Relaxed structures from a DFT study of these cases:
- an O vacancy with added S near the interface of amorphous HfO2 on amorphous InGa3Zn2O8
- an O vacancy near the interface of amorphous HfO2 on amorphous InGa3Zn2O8

They can include metastable forms and reference structures, such as a clean host or a free molecule. Learned potentials proposed many of the starting structures, and made any amorphous part.

A periodic cell (Ga30Hf40In10O159SZn20, charge +2, net moment 2 μB), relaxed in r2SCAN:
260
Lattice="11 0 0 0 11 0 0 0 25.96" pbc="T T T"
Ga 0.88 4.831 0.22
O 0.653 1.336 0.371
Ga 1.832 9.356 0.55
O 4.533 5.739 0.735
O 4.295 10.994 0.661
O 0.564 8.045 0.823
O 3.47 8.464 0.914
Zn 4.785 1.892 0.992
O 10.294 5.82 0.953
In 9.746 2.449 1.092
O 7.71 9.968 1.317
Zn 7.297 0.856 1.725
O 1.859 5.519 1.689
O 7.2 5.877 1.709
Zn 7.104 7.978 1.779
In 9.809 9.829 1.817
O 1.06 10.375 1.923
Ga 1.426 1.314 2.118
O 6.23 2.627 2.143
Zn 5.737 4.585 2.086
Ga 4.522 9.785 2.099
O 3.18 2.046 2.182
Ga 0.531 6.784 2.279
O 9.066 7.796 2.311
O 0.615 3.064 2.361
O 9.353 0.869 2.458
O 8.896 3.725 2.545
Ga 8.915 5.606 2.527
In 3.486 6.786 2.465
Zn 2.677 3.861 2.711
O 5.255 8.092 2.855
O 5.79 0.067 3.001
O 1.725 7.866 3.179
O 4.279 4.937 3.392
O 3.36 10.177 3.479
Zn 7.564 2.866 3.626
O 10.604 5.809 3.561
Zn 4.076 1.024 3.697
Ga 1.514 9.681 3.715
Ga 0.213 4.092 3.881
O 1.184 0.779 4.034
O 10.339 9.661 3.978
O 8.182 6.074 4.275
In 10.099 0.828 4.483
In 9.084 7.968 4.459
Ga 6.764 10.666 4.491
O 1.943 4.305 4.569
Ga 5.48 7.893 4.706
O 7.124 8.9 4.697
O 8.036 1.004 4.921
O 3.503 6.951 4.889
O 10.275 2.986 5.01
O 6.631 3.563 5.113
Ga 3.507 5.098 5.171
O 3.711 1.949 5.284
Ga 7.229 5.208 5.534
O 1.667 9.414 5.601
O 5.892 6.438 5.716
O 5.929 0.259 6.027
In 1.92 1.192 5.983
Ga 2.812 8.114 6.112
Zn 5.085 2.901 6.162
O 9.762 7.94 6.42
O 4.629 8.733 6.374
O 10.819 0.345 6.537
Zn 0.02 9.361 6.647
Ga 7.509 1.174 6.76
Ga 10.488 3.433 6.776
O 4.099 4.536 6.855
O 10.584 5.201 7.198
Ga 4.788 10.417 7.153
O 1.083 2.635 7.27
O 7.933 5.25 7.27
O 3.081 0.06 7.435
Zn 5.732 7.269 7.407
O 9.11 2.337 7.504
O 6.338 2.366 7.593
Ga 9.143 6.654 7.571
O 2.113 7.529 7.717
O 8.326 10.812 7.816
Zn 0.978 5.984 8.144
Ga 9.958 0.683 8.198
O 7.432 7.704 8.243
In 7.741 3.634 8.644
O 0.419 9.87 8.649
O 5.771 10.478 8.717
Ga 4.266 4.699 8.76
Zn 1.984 2.593 8.867
O 4.638 6.66 8.899
Ga 7.472 9.467 8.873
Ga 2.222 10.349 8.904
O 10.277 6.981 9.119
Zn 5.487 1.546 9.188
O 3.884 2.911 9.205
Ga 2.918 7.456 9.448
O 2.444 5.554 9.522
O 3.506 9.232 9.649
O 6.066 4.568 9.752
O 1.984 0.79 9.977
O 9.989 1.127 10.036
O 9.252 4.18 9.986
Ga 10.746 8.717 9.967
O 7.287 2.016 10.06
O 8.97 9.323 10.102
In 6.319 6.65 10.257
Ga 9.637 5.89 10.522
O 6.428 8.854 10.544
O 1.378 3.234 10.593
O 1.367 7.889 10.622
Ga 4.908 10.005 10.724
O 4.889 0.87 10.925
Ga 8.414 0.964 11.095
O 8.206 6.796 11.129
Zn 0.658 0.337 11.28
In 3.234 2.059 11.297
Ga 1.916 4.966 11.253
In 10.477 3.094 11.378
Zn 6.557 3.201 11.411
O 0.056 5.368 11.564
Ga 8.007 8.722 11.658
O 3.476 4.087 11.836
O 5.034 6.73 11.93
O 10.993 9.587 11.892
O 7.957 10.597 12.229
Ga 1.03 8.07 12.51
O 4.56 9.614 12.494
O 10.533 1.287 12.586
O 7.768 2.008 12.636
Ga 4.651 5.157 12.69
O 2.308 0.914 12.819
O 2.075 6.317 12.835
O 6.063 4.022 13.03
O 0.753 3.577 13.248
S 8.724 3.996 13.191
Zn 5.635 8.175 13.201
O 7.556 8.166 13.345
Zn 9.854 10.469 13.257
O 10.495 7.327 13.367
Zn 3.211 10.301 13.596
Hf 0.273 5.47 13.766
O 1.985 8.642 14.054
Hf 7.063 0.76 14.172
Hf 1.044 1.797 14.186
O 4.229 5.224 14.524
Zn 8.857 7.339 14.514
Hf 3.093 6.975 14.749
O 8.613 10.601 14.771
O 5.284 1.846 14.851
O 4.872 7.885 14.97
O 0.288 10.964 15.071
Hf 5.579 3.855 15.172
O 10.38 2.371 15.264
O 1.577 5.665 15.294
O 5.938 10.419 15.276
O 9.984 5.591 15.407
O 7.887 2.016 15.505
O 2.964 10.638 15.496
O 2.266 2.544 15.552
O 7.18 4.905 15.694
Hf 9.02 3.841 15.925
Hf 9.574 0.756 16.099
O 7.934 7.715 16.182
Hf 1.308 9.518 16.221
Hf 4.56 0.545 16.345
Hf 6.148 8.697 16.421
O 2.542 7.711 16.586
O 10.835 7.937 16.643
Hf 0.62 6.084 17.046
O 5.214 3.927 17.119
O 0.011 3.95 17.102
Hf 1.897 3.041 17.388
O 10.211 10.289 17.443
O 5.418 7.169 17.604
O 4.762 9.753 17.62
O 6.001 1.15 17.675
O 8.435 4.235 17.766
Hf 6.802 5.586 17.805
Hf 9.087 8.42 17.782
O 3.5 1.771 17.888
O 9.418 1.775 17.884
O 7.445 9.654 17.885
O 2.088 10.026 17.923
O 2.204 4.969 17.977
Hf 3.575 8.095 18.417
O 0.984 1.633 18.521
O 8.186 6.793 18.71
Hf 5.293 2.778 18.845
Hf 10.057 3.576 18.95
O 10.714 5.721 18.886
O 1.614 7.542 19.035
Hf 10.19 0.383 19.201
Hf 6.546 10.996 19.305
Hf 2.71 0.41 19.377
O 6.104 4.707 19.44
O 10.097 8.399 19.558
O 3.798 6.455 19.679
O 6.973 2.068 19.838
Hf 1.769 5.655 19.944
O 4.679 0.912 19.998
O 3.374 9.429 20.051
O 8.466 10.778 20.108
O 0.823 3.824 20.197
O 0.822 10.732 20.228
O 8.888 4.47 20.305
O 9.937 2.023 20.447
O 4.18 3.42 20.433
Hf 9.435 6.456 20.467
Hf 0.896 8.734 20.588
O 6.2 9.765 20.946
O 2.389 1.575 21.105
Hf 4.723 5.321 21.184
Hf 7.585 3.275 21.337
O 0.383 6.732 21.289
O 8.063 7.675 21.326
Hf 0.593 2.272 21.542
O 2.647 5.56 21.756
Hf 8.155 9.615 21.831
Hf 4.407 9.035 21.87
Hf 4.216 2.007 22.034
O 6.619 4.912 21.995
O 5.3 7.175 22.008
O 10.306 9.424 21.963
O 2.31 8.4 22.108
O 6.221 2.136 22.519
O 9.115 5.699 22.477
O 4.239 10.955 22.519
O 8.703 2.81 22.946
O 4.246 3.976 22.907
Hf 7.241 6.68 22.968
O 0.484 3.487 23.099
Hf 1.652 6.739 23.109
O 0.459 0.93 23.22
O 7.213 8.714 23.487
O 8.72 10.747 23.498
Hf 10.713 10.143 23.778
Hf 9.664 4.38 23.885
O 3.181 1.711 24.007
O 0.367 8.19 23.981
O 4.287 8.915 24.012
Hf 7.112 2.198 24.427
O 3.124 6.358 24.412
O 0.323 5.776 24.518
O 5.81 5.963 24.47
Hf 3.94 10.852 24.559
O 6.085 0.302 24.682
Hf 1.283 2.188 24.665
O 8.493 6.586 24.739
Hf 4.159 4.484 24.802
O 1.923 10.287 24.939
O 8.043 3.93 25.071
Hf 7.522 9.965 25.155
O 5.433 2.997 25.403
Hf 10.214 7.346 25.413
Hf 4.656 7.459 25.374
O 10.688 3.486 25.516
O 2.343 3.822 25.476
O 9.64 9.415 25.519
Zn 7.223 5.491 25.817
O 8.221 1.273 25.884
O 6.309 8.394 25.957

A periodic cell (Ga30Hf40In10O159SZn20), relaxed in r2SCAN:
260
Lattice="11 0 0 0 11 0 0 0 25.96" pbc="T T T"
O 6.306 8.391 0.005
Ga 0.871 4.833 0.223
O 0.643 1.337 0.366
Ga 1.825 9.346 0.552
O 4.523 5.741 0.741
O 4.293 10.995 0.661
O 0.575 8.021 0.808
O 3.467 8.463 0.918
Zn 4.775 1.894 0.992
O 10.28 5.815 0.957
In 9.727 2.457 1.089
O 7.695 9.972 1.326
Zn 7.285 0.862 1.729
O 1.849 5.521 1.691
O 7.189 5.88 1.706
Zn 7.097 7.979 1.789
In 9.794 9.84 1.819
O 1.039 10.372 1.91
Ga 1.406 1.319 2.117
O 6.22 2.624 2.145
Zn 5.733 4.583 2.094
Ga 4.519 9.785 2.098
O 3.164 2.047 2.171
Ga 0.515 6.78 2.28
O 9.066 7.8 2.304
O 0.593 3.07 2.357
O 9.343 0.877 2.457
O 8.864 3.721 2.542
Ga 8.898 5.6 2.532
In 3.475 6.79 2.476
Zn 2.665 3.861 2.704
O 5.251 8.096 2.857
O 5.776 0.068 2.999
O 1.701 7.873 3.174
O 4.27 4.932 3.381
O 3.341 10.185 3.456
Zn 7.555 2.846 3.648
O 10.585 5.804 3.56
Zn 4.059 1.025 3.701
Ga 1.496 9.692 3.708
Ga 0.2 4.089 3.893
O 1.173 0.787 4.024
O 10.328 9.669 3.962
O 8.152 6.082 4.263
In 10.087 0.824 4.494
O 1.932 4.319 4.545
In 9.085 7.966 4.458
Ga 6.749 10.671 4.493
Ga 5.485 7.897 4.712
O 7.127 8.906 4.68
O 8.015 1.018 4.905
O 3.492 6.954 4.86
O 10.253 2.975 5.001
O 6.604 3.557 5.116
Ga 3.501 5.098 5.159
O 3.687 1.979 5.264
Ga 7.22 5.199 5.538
O 1.67 9.435 5.582
O 5.869 6.42 5.701
O 5.897 0.277 6.007
In 1.913 1.198 5.994
Ga 2.809 8.125 6.088
Zn 5.067 2.886 6.197
O 4.624 8.746 6.342
O 9.803 7.931 6.388
O 10.815 0.346 6.528
Zn 0.045 9.354 6.665
Ga 7.485 1.179 6.763
Ga 10.451 3.421 6.778
O 4.073 4.533 6.826
O 10.595 5.199 7.095
O 7.981 5.208 7.232
Ga 4.799 10.418 7.176
O 1.061 2.641 7.264
O 3.089 0.071 7.42
Zn 5.697 7.243 7.404
O 9.08 2.325 7.506
Ga 9.14 6.657 7.543
O 6.323 2.345 7.625
O 2.072 7.523 7.657
O 8.321 10.788 7.739
Zn 0.968 5.94 8.097
O 7.448 7.694 8.084
Ga 9.923 0.662 8.191
O 0.445 9.871 8.624
In 7.719 3.653 8.682
Ga 4.22 4.701 8.732
O 5.825 10.45 8.693
Ga 7.485 9.413 8.792
Zn 1.882 2.62 8.914
O 4.564 6.711 8.869
Ga 2.236 10.382 8.905
O 10.317 6.928 9.064
O 3.812 2.911 9.18
Zn 5.486 1.669 9.288
Ga 2.87 7.461 9.394
O 6.005 4.652 9.523
O 2.407 5.521 9.453
O 3.511 9.232 9.57
Ga 10.773 8.684 9.923
O 8.99 9.202 9.948
O 1.946 0.801 9.987
O 9.879 1.042 10.028
O 9.291 4.141 9.984
O 7.235 2.197 10.205
In 6.242 6.604 10.246
Ga 9.66 5.854 10.486
O 6.415 8.77 10.47
O 1.246 3.212 10.623
O 1.399 7.895 10.583
Ga 4.914 9.944 10.675
O 4.817 0.784 10.85
O 8.186 6.757 10.971
Zn 0.498 0.368 11.143
Ga 8.266 0.906 11.06
Ga 1.874 4.936 11.202
In 3.231 2.051 11.296
O 0.112 5.484 11.537
In 10.397 3.155 11.624
Ga 8.03 8.607 11.55
O 3.44 4.102 11.73
O 0.002 9.578 11.819
Zn 7.157 3.384 11.854
O 5.069 6.632 11.97
O 8.073 10.405 12.073
O 4.536 9.516 12.437
Ga 1.056 8.097 12.498
O 10.645 1.273 12.634
O 7.741 1.733 12.686
Ga 4.602 5.064 12.698
O 2.092 6.383 12.844
O 2.463 0.986 12.92
O 5.863 3.826 13.136
Zn 9.783 10.484 13.149
S 8.86 4.477 13.188
Zn 5.656 8.129 13.187
O 0.939 3.646 13.263
O 7.562 8.077 13.259
O 10.539 7.402 13.41
Zn 3.265 10.307 13.574
Hf 0.249 5.512 13.744
O 1.986 8.694 14.068
Hf 1.122 1.864 14.18
Hf 7.052 0.843 14.295
Zn 8.825 7.268 14.444
O 4.179 5.232 14.541
Hf 3.09 6.99 14.725
O 8.662 10.676 14.753
O 5.281 1.85 15
O 4.896 7.876 14.97
O 0.386 0.051 15.178
O 10.409 2.441 15.232
Hf 5.529 3.884 15.205
O 1.587 5.697 15.292
O 5.95 10.407 15.332
O 10.052 5.678 15.525
O 3.042 10.585 15.5
O 7.921 2.087 15.568
O 2.329 2.549 15.616
O 7.132 4.94 15.72
Hf 9.037 3.906 15.834
Hf 9.645 0.805 16.083
O 7.969 7.77 16.14
Hf 1.356 9.531 16.195
Hf 4.554 0.523 16.401
Hf 6.162 8.675 16.422
O 2.587 7.717 16.598
O 10.89 7.984 16.683
Hf 0.62 6.098 17.012
O 0.048 3.937 17.121
O 5.218 3.948 17.197
Hf 1.917 3.051 17.428
O 10.156 10.307 17.465
O 5.437 7.146 17.618
O 6.022 1.139 17.719
O 8.461 4.241 17.723
O 4.797 9.736 17.694
Hf 6.802 5.546 17.822
Hf 9.104 8.426 17.761
O 3.516 1.76 17.937
O 9.449 1.777 17.903
O 7.44 9.618 17.928
O 2.114 10.044 17.925
O 2.224 4.982 17.992
Hf 3.595 8.087 18.414
O 1.001 1.627 18.564
O 8.2 6.788 18.694
Hf 5.304 2.759 18.872
Hf 10.05 3.577 18.918
O 10.735 5.73 18.891
O 1.639 7.557 19.064
Hf 10.181 0.382 19.208
Hf 6.54 10.96 19.313
Hf 2.701 0.403 19.395
O 6.147 4.671 19.502
O 10.103 8.4 19.567
O 3.819 6.447 19.693
O 6.981 2.047 19.87
Hf 1.769 5.658 19.931
O 4.678 0.903 20.041
O 3.364 9.421 20.078
O 8.459 10.771 20.13
O 0.824 3.83 20.203
O 0.816 10.727 20.245
O 8.885 4.477 20.287
O 4.17 3.417 20.447
Hf 9.439 6.462 20.441
O 9.921 2.032 20.459
Hf 0.902 8.732 20.588
O 6.195 9.75 20.979
O 2.379 1.572 21.134
Hf 4.721 5.312 21.193
Hf 7.59 3.289 21.323
O 0.379 6.737 21.299
O 8.062 7.672 21.329
Hf 0.583 2.289 21.532
O 2.643 5.561 21.759
Hf 8.156 9.61 21.84
Hf 4.4 9.029 21.876
Hf 4.213 1.997 22.033
O 6.611 4.906 22.031
O 5.3 7.171 22.024
O 10.296 9.428 21.978
O 2.302 8.402 22.137
O 6.215 2.14 22.528
O 9.114 5.689 22.465
O 4.226 10.948 22.532
O 4.232 3.97 22.918
O 8.689 2.82 22.956
Hf 7.244 6.673 22.962
O 0.468 3.493 23.105
Hf 1.642 6.735 23.103
O 0.448 0.934 23.227
O 7.234 8.701 23.511
O 8.711 10.753 23.512
Hf 10.705 10.146 23.783
Hf 9.648 4.39 23.891
O 3.171 1.706 24.024
O 0.347 8.187 23.984
O 4.288 8.912 24.024
Hf 7.106 2.196 24.421
O 3.12 6.358 24.414
O 0.319 5.777 24.527
O 5.807 5.96 24.481
Hf 3.928 10.848 24.564
O 6.076 0.3 24.682
Hf 1.271 2.192 24.661
O 8.502 6.541 24.732
Hf 4.15 4.484 24.805
O 1.915 10.274 24.941
O 8.042 3.912 25.099
Hf 7.514 9.97 25.163
O 5.428 2.999 25.406
Hf 10.204 7.346 25.416
Hf 4.653 7.453 25.378
O 10.681 3.489 25.52
O 2.335 3.824 25.482
O 9.631 9.412 25.532
Zn 7.211 5.478 25.819
O 8.21 1.26 25.884

A periodic cell (Ga30Hf40In10O159SZn20, charge +3, net moment 1 μB), relaxed in r2SCAN:
260
Lattice="11 0 0 0 11 0 0 0 25.96" pbc="T T T"
Ga 0.896 4.806 0.26
O 0.666 1.315 0.369
Ga 1.872 9.321 0.56
O 4.579 5.705 0.736
O 4.34 10.986 0.675
O 0.645 7.975 0.795
O 3.53 8.446 0.917
Zn 4.814 1.884 1.013
O 10.308 5.795 0.987
In 9.744 2.44 1.082
O 7.705 9.962 1.335
Zn 7.302 0.852 1.726
O 1.891 5.507 1.716
O 7.241 5.869 1.712
Zn 7.142 7.967 1.793
In 9.818 9.846 1.822
O 1.075 10.351 1.917
Ga 1.444 1.31 2.105
Zn 5.778 4.582 2.117
Ga 4.557 9.78 2.114
O 3.204 2.038 2.193
O 6.256 2.626 2.165
O 0.639 3.066 2.349
Ga 0.558 6.778 2.296
O 9.119 7.806 2.297
O 9.364 0.871 2.459
Ga 8.947 5.586 2.538
In 3.513 6.792 2.463
O 8.922 3.708 2.564
Zn 2.712 3.855 2.721
O 5.293 8.087 2.862
O 5.807 0.071 3.025
O 1.748 7.867 3.19
O 4.305 4.956 3.404
O 3.381 10.167 3.483
Zn 7.59 2.854 3.649
O 10.63 5.808 3.583
Zn 4.085 1.017 3.711
Ga 1.531 9.683 3.712
Ga 0.245 4.088 3.872
O 1.208 0.786 4.024
O 10.362 9.673 3.984
O 8.201 6.092 4.274
In 10.125 0.844 4.472
In 9.118 7.978 4.454
Ga 6.797 10.681 4.504
O 1.972 4.295 4.58
Ga 5.516 7.907 4.709
O 7.16 8.915 4.709
O 8.062 1.034 4.92
O 3.527 6.979 4.91
O 10.306 3.001 5.017
O 6.656 3.582 5.129
Ga 3.514 5.129 5.171
O 3.741 1.916 5.323
Ga 7.255 5.229 5.542
O 1.695 9.449 5.606
O 5.923 6.462 5.734
O 5.975 0.283 6.047
In 1.931 1.181 5.989
Ga 2.849 8.159 6.121
Zn 5.097 2.935 6.156
O 9.782 7.963 6.427
O 4.666 8.769 6.38
O 10.835 0.348 6.518
Zn 0.053 9.371 6.654
Ga 7.54 1.224 6.757
Ga 10.518 3.474 6.774
O 4.108 4.567 6.853
Ga 4.809 10.455 7.149
O 10.621 5.239 7.226
O 1.073 2.613 7.288
O 7.958 5.283 7.284
Zn 5.755 7.309 7.409
O 3.1 0.064 7.468
O 9.129 2.377 7.498
O 6.364 2.41 7.604
Ga 9.175 6.675 7.572
O 2.153 7.622 7.751
O 8.342 10.863 7.835
Zn 1.01 6.068 8.141
Ga 10 0.726 8.161
O 7.44 7.746 8.283
In 7.769 3.663 8.662
Ga 4.259 4.746 8.745
O 0.448 9.91 8.666
O 5.765 10.536 8.742
Zn 1.99 2.633 8.872
O 4.652 6.714 8.908
Ga 7.475 9.521 8.878
Ga 2.257 10.374 8.952
Zn 5.461 1.576 9.125
O 10.273 7.05 9.137
O 3.884 2.956 9.195
O 2.453 5.609 9.517
Ga 2.954 7.519 9.486
O 6.05 4.601 9.732
O 3.525 9.302 9.81
O 2.005 0.838 9.998
O 10.052 1.172 9.995
O 9.268 4.246 9.982
Ga 10.753 8.776 9.983
O 7.344 2.029 10.104
O 8.968 9.447 10.141
In 6.346 6.703 10.241
Ga 9.638 5.95 10.527
O 1.362 3.288 10.594
O 1.373 7.909 10.62
O 6.443 8.919 10.56
Ga 4.979 10.124 10.791
O 4.933 1.028 10.936
Ga 8.497 0.891 10.999
Zn 6.248 3.129 11.248
Ga 1.898 5.03 11.238
O 8.216 6.863 11.156
Zn 0.666 0.363 11.283
In 3.195 2.105 11.328
In 10.473 3.144 11.383
O 0.014 5.39 11.615
Ga 8.005 8.784 11.675
O 3.462 4.143 11.786
O 5.046 6.842 11.917
O 0.003 9.608 11.881
O 7.889 10.696 12.236
Ga 1.078 8.1 12.508
O 10.477 1.281 12.561
Ga 4.614 5.252 12.615
O 4.858 9.916 12.647
O 7.806 2.095 12.717
O 2.293 0.896 12.825
O 2.124 6.349 12.8
O 5.96 4.006 12.886
S 8.475 3.476 13.126
Zn 5.648 8.226 13.236
O 0.758 3.591 13.296
O 10.581 7.411 13.44
O 7.575 8.238 13.369
Zn 9.957 10.395 13.355
Zn 3.305 10.356 13.669
Hf 0.311 5.514 13.781
O 2.121 8.698 13.981
Hf 6.964 0.517 14.122
Hf 1 1.788 14.165
O 5.252 1.798 14.493
O 4.194 5.285 14.451
Zn 8.792 7.248 14.483
O 9.562 5.338 14.767
Hf 3.13 7.049 14.753
O 8.597 10.459 14.766
Hf 5.427 3.783 15
O 4.9 7.955 14.996
O 0.276 10.91 15.021
O 10.357 2.306 15.292
O 1.53 5.815 15.335
O 7.826 1.856 15.431
O 5.843 10.512 15.438
O 2.342 2.299 15.545
O 3.034 10.613 15.603
Hf 8.925 3.721 15.811
O 6.982 4.685 15.767
Hf 9.508 0.683 16.089
Hf 4.418 0.982 16.218
O 7.88 7.563 16.262
Hf 1.351 9.572 16.292
Hf 6.144 8.78 16.535
O 2.612 7.731 16.645
O 10.874 7.893 16.645
O 4.611 3.222 16.712
O 0.188 4.126 16.973
Hf 1.967 3.07 17.343
Hf 0.933 6.229 17.258
O 10.306 10.315 17.442
O 5.411 7.113 17.545
O 5.862 1.075 17.64
O 8.69 4.458 17.593
Hf 7.027 5.756 17.643
O 9.316 1.808 17.817
Hf 9.183 8.426 17.773
O 7.595 9.74 17.759
O 3.336 1.627 18.022
O 2.059 10.046 18.006
O 2.376 4.924 18.117
O 4.994 9.584 18.074
O 0.792 1.923 18.519
Hf 3.698 8.002 18.515
Hf 5.248 2.731 18.774
Hf 10.184 3.615 18.834
O 6.091 4.551 18.818
O 8.26 6.878 18.773
O 10.816 5.721 18.915
O 1.681 7.454 19.02
Hf 10.116 0.46 19.193
Hf 6.464 10.902 19.267
Hf 2.731 0.353 19.497
O 10.196 8.398 19.53
O 6.939 2.013 19.774
O 3.878 6.455 19.835
O 4.677 0.88 20.066
Hf 1.805 5.607 20.074
O 3.272 9.385 20.144
O 8.445 10.729 20.078
O 8.881 4.456 20.155
O 0.764 10.821 20.229
O 0.775 3.875 20.324
O 9.846 2.071 20.456
O 4.325 3.455 20.462
Hf 9.493 6.41 20.467
Hf 0.938 8.767 20.594
O 6.202 9.717 20.976
O 2.397 1.647 21.122
Hf 7.704 3.171 21.251
O 0.438 6.763 21.309
O 8.139 7.653 21.333
Hf 4.703 5.3 21.366
Hf 0.553 2.244 21.556
O 6.681 4.881 21.788
Hf 8.176 9.591 21.828
O 2.646 5.517 21.881
Hf 4.413 9.009 21.93
Hf 4.265 1.991 22.042
O 10.354 9.425 21.956
O 5.345 7.155 22.1
O 2.315 8.402 22.185
O 9.157 5.612 22.412
O 6.273 2.12 22.49
O 4.229 10.938 22.53
Hf 7.298 6.631 22.938
O 8.73 2.789 22.957
O 4.297 3.953 22.967
O 0.492 3.452 23.125
O 0.487 0.902 23.229
Hf 1.655 6.751 23.185
O 7.307 8.647 23.507
O 8.743 10.725 23.498
Hf 10.726 10.126 23.788
Hf 9.673 4.373 23.913
O 3.209 1.702 24.029
O 0.332 8.169 24.004
O 4.34 8.91 24.042
Hf 7.143 2.162 24.408
O 3.161 6.351 24.448
O 5.865 5.91 24.458
O 0.345 5.761 24.561
Hf 3.957 10.851 24.583
O 6.107 0.271 24.658
Hf 1.303 2.179 24.668
O 8.57 6.438 24.688
Hf 4.184 4.453 24.878
O 1.959 10.252 24.952
O 8.07 3.865 25.11
Hf 7.545 9.947 25.166
O 5.463 2.959 25.415
Hf 4.72 7.431 25.369
O 10.71 3.473 25.531
O 2.364 3.8 25.516
Hf 10.212 7.327 25.455
O 9.652 9.393 25.551
Zn 7.251 5.442 25.825
O 8.236 1.222 25.878
O 6.387 8.338 25.95
